Relaxed structures from a DFT study of WOCl4 adsorbed on Si(100)-(2×1), with one OH and one H on each dimer, and every OH on the same side of the row

They can include metastable forms and reference structures, such as a clean host or a free molecule. Learned potentials proposed many of the starting structures, and made any amorphous part.

A slab (Cl4H24O5Si56W), relaxed in r2SCAN+rVV10 with the first 32 atoms held:
90
Lattice="10.8715 0 0 0 10.8715 0 0 0 32" pbc="T T F"
H 0.806 0.806 5.006
H 6.239 0.804 5
H 1.912 1.912 5.006
H 7.35 1.914 5
H 3.524 3.524 5.006
H 8.957 3.522 5
H 4.63 4.63 5.006
H 10.068 4.632 5
H 0.804 6.239 5
H 6.242 6.242 5.006
H 7.348 7.348 5.006
H 1.914 7.35 5
H 3.522 8.957 5
H 8.959 8.959 5.006
H 4.632 10.068 5
H 10.066 10.066 5.006
Si 0 0 5.928
Si 5.436 0 5.928
Si 2.718 2.718 5.928
Si 8.154 2.718 5.928
Si 0 5.436 5.928
Si 5.436 5.436 5.928
Si 2.718 8.154 5.928
Si 8.154 8.154 5.928
Si 4.077 1.359 7.287
Si 9.513 1.359 7.287
Si 1.359 4.077 7.287
Si 6.795 4.077 7.287
Si 4.077 6.795 7.287
Si 9.513 6.795 7.287
Si 1.359 9.513 7.287
Si 6.795 9.513 7.287
Si 8.129 0.021 8.645
Si 5.449 2.687 8.642
Si 10.853 2.743 8.648
Si 8.191 5.418 8.64
Si 2.692 5.456 8.645
Si 0.013 8.123 8.643
Si 5.414 8.181 8.643
Si 2.742 10.865 8.645
Si 1.37 1.378 9.937
Si 4.055 4.055 9.921
Si 6.817 6.808 9.908
Si 9.5 9.498 9.922
Si 6.786 1.354 10.079
Si 9.528 4.089 10.086
Si 1.345 6.783 10.081
Si 4.081 9.529 10.075
Si 5.486 5.388 11.168
Si 0.031 10.833 11.204
Si 2.696 2.743 11.309
Si 8.142 8.16 11.28
Si 8.161 2.716 11.449
Si 2.709 8.161 11.439
Si 5.432 0.006 11.501
Si 0.009 5.432 11.525
Si 9.594 1.259 12.629
Si 4.177 6.701 12.565
Si 6.741 4.135 12.711
Si 1.3 9.569 12.73
Si 4.003 1.436 12.759
Si 9.446 6.875 12.755
Si 6.848 9.457 12.791
Si 1.403 4.018 12.864
Si 3.305 4.985 13.904
Si 7.646 5.93 13.937
Si 5.893 7.589 13.892
Si 2.214 0.487 13.958
Si 0.438 2.131 13.967
Si 4.96 3.227 13.956
Si 10.366 8.679 13.954
Si 8.674 10.412 13.95
H 2.566 0.099 15.357
H 5.348 2.901 15.358
H 7.955 5.565 15.352
O 3.149 5.76 15.422
O 5.131 7.755 15.386
H 10.735 8.348 15.362
O 8.275 0.068 15.467
O 10.572 2.258 15.454
H 3.801 6.494 15.517
H 8.858 0.762 15.804
Cl 0.204 5.451 15.962
H 5.639 8.051 16.148
H 0.255 2.604 16.167
Cl 2.392 3.229 16.852
Cl 1.998 7.783 17.348
W 2.017 5.491 17.403
Cl 4.16 5.53 18.249
O 1.177 5.231 18.833

A slab (Cl4H24O5Si56W), relaxed in r2SCAN+rVV10 with the first 32 atoms held:
90
Lattice="10.8715 0 0 0 10.8715 0 0 0 32" pbc="T T F"
H 0.806 0.806 5.006
H 6.239 0.804 5
H 1.912 1.912 5.006
H 7.35 1.914 5
H 3.524 3.524 5.006
H 8.957 3.522 5
H 4.63 4.63 5.006
H 10.068 4.632 5
H 0.804 6.239 5
H 6.242 6.242 5.006
H 7.348 7.348 5.006
H 1.914 7.35 5
H 3.522 8.957 5
H 8.959 8.959 5.006
H 4.632 10.068 5
H 10.066 10.066 5.006
Si 0 0 5.928
Si 5.436 0 5.928
Si 2.718 2.718 5.928
Si 8.154 2.718 5.928
Si 0 5.436 5.928
Si 5.436 5.436 5.928
Si 2.718 8.154 5.928
Si 8.154 8.154 5.928
Si 4.077 1.359 7.287
Si 9.513 1.359 7.287
Si 1.359 4.077 7.287
Si 6.795 4.077 7.287
Si 4.077 6.795 7.287
Si 9.513 6.795 7.287
Si 1.359 9.513 7.287
Si 6.795 9.513 7.287
Si 8.131 0.026 8.646
Si 5.46 2.699 8.646
Si 10.847 2.74 8.646
Si 8.173 5.411 8.646
Si 2.698 5.459 8.646
Si 0.023 8.137 8.646
Si 5.412 8.174 8.647
Si 2.737 10.848 8.646
Si 1.35 1.354 9.922
Si 4.082 4.081 9.925
Si 6.788 6.787 9.925
Si 9.516 9.523 9.922
Si 6.798 1.363 10.083
Si 9.508 4.072 10.082
Si 1.365 6.8 10.078
Si 4.074 9.51 10.079
Si 2.729 2.702 11.227
Si 8.165 8.144 11.223
Si 0 0 11.264
Si 5.442 5.425 11.266
Si 8.159 2.712 11.502
Si 0.006 5.434 11.467
Si 2.723 8.152 11.494
Si 5.44 10.867 11.474
Si 4.007 1.419 12.718
Si 1.433 3.995 12.693
Si 9.452 6.863 12.708
Si 6.874 9.431 12.697
Si 1.292 9.581 12.743
Si 9.584 1.287 12.765
Si 6.733 4.138 12.756
Si 4.146 6.72 12.751
Si 4.923 3.207 13.943
Si 7.668 5.95 13.934
Si 10.371 8.64 13.949
Si 2.221 0.506 13.953
Si 0.518 2.23 13.971
Si 3.203 4.905 13.951
Si 5.949 7.655 13.956
Si 8.651 10.337 13.964
H 2.607 0.141 15.349
H 5.23 2.805 15.345
H 8.092 5.625 15.322
H 10.731 8.255 15.345
O 0.065 2.689 15.496
O 2.621 5.221 15.478
O 5.45 8.069 15.483
O 8.166 10.646 15.517
H 8.128 0.706 15.766
O 7.911 2.688 15.945
H 0.61 3.359 15.924
H 6.036 8.647 15.983
H 3.221 5.656 16.093
Cl 6.237 4.883 17.508
W 7.781 3.169 17.553
Cl 9.367 4.803 17.82
Cl 6.076 1.86 18.353
Cl 9.209 1.764 18.648

A slab (Cl4H24O5Si56W), relaxed in r2SCAN+rVV10 with the first 32 atoms held:
90
Lattice="10.8715 0 0 0 10.8715 0 0 0 32" pbc="T T F"
H 0.806 0.806 5.006
H 6.239 0.804 5
H 1.912 1.912 5.006
H 7.35 1.914 5
H 3.524 3.524 5.006
H 8.957 3.522 5
H 4.63 4.63 5.006
H 10.068 4.632 5
H 0.804 6.239 5
H 6.242 6.242 5.006
H 7.348 7.348 5.006
H 1.914 7.35 5
H 3.522 8.957 5
H 8.959 8.959 5.006
H 4.632 10.068 5
H 10.066 10.066 5.006
Si 0 0 5.928
Si 5.436 0 5.928
Si 2.718 2.718 5.928
Si 8.154 2.718 5.928
Si 0 5.436 5.928
Si 5.436 5.436 5.928
Si 2.718 8.154 5.928
Si 8.154 8.154 5.928
Si 4.077 1.359 7.287
Si 9.513 1.359 7.287
Si 1.359 4.077 7.287
Si 6.795 4.077 7.287
Si 4.077 6.795 7.287
Si 9.513 6.795 7.287
Si 1.359 9.513 7.287
Si 6.795 9.513 7.287
Si 8.132 0.026 8.646
Si 5.46 2.699 8.647
Si 10.846 2.739 8.646
Si 8.173 5.411 8.647
Si 2.699 5.459 8.648
Si 0.024 8.136 8.646
Si 5.413 8.173 8.648
Si 2.737 10.848 8.646
Si 1.35 1.354 9.922
Si 4.082 4.081 9.926
Si 6.788 6.786 9.926
Si 9.516 9.523 9.922
Si 6.799 1.364 10.083
Si 9.508 4.072 10.082
Si 1.365 6.8 10.078
Si 4.075 9.509 10.079
Si 2.726 2.703 11.227
Si 8.165 8.145 11.223
Si 5.443 5.424 11.269
Si 0.001 10.87 11.264
Si 8.159 2.712 11.504
Si 0.006 5.434 11.47
Si 2.724 8.15 11.498
Si 5.441 10.866 11.476
Si 4.006 1.418 12.715
Si 1.433 3.995 12.696
Si 9.451 6.864 12.707
Si 6.875 9.431 12.698
Si 1.293 9.581 12.744
Si 9.586 1.286 12.763
Si 6.735 4.138 12.761
Si 4.148 6.718 12.754
Si 4.925 3.201 13.944
Si 7.673 5.949 13.941
Si 2.223 0.505 13.956
Si 0.517 2.228 13.977
Si 3.208 4.899 13.959
Si 5.953 7.653 13.963
Si 10.372 8.638 13.951
Si 8.656 10.337 13.97
H 2.612 0.139 15.35
H 5.221 2.788 15.343
H 8.11 5.625 15.324
H 10.733 8.251 15.346
O 0.052 2.679 15.497
O 2.629 5.208 15.485
O 5.446 8.073 15.483
O 8.179 10.644 15.522
H 8.123 0.704 15.773
O 7.88 2.673 15.918
H 0.591 3.339 15.946
H 6.042 8.618 16.007
H 3.252 5.563 16.128
Cl 6.175 4.901 17.419
W 7.705 3.164 17.521
Cl 9.296 4.791 17.836
Cl 5.959 1.883 18.284
Cl 9.088 1.749 18.665
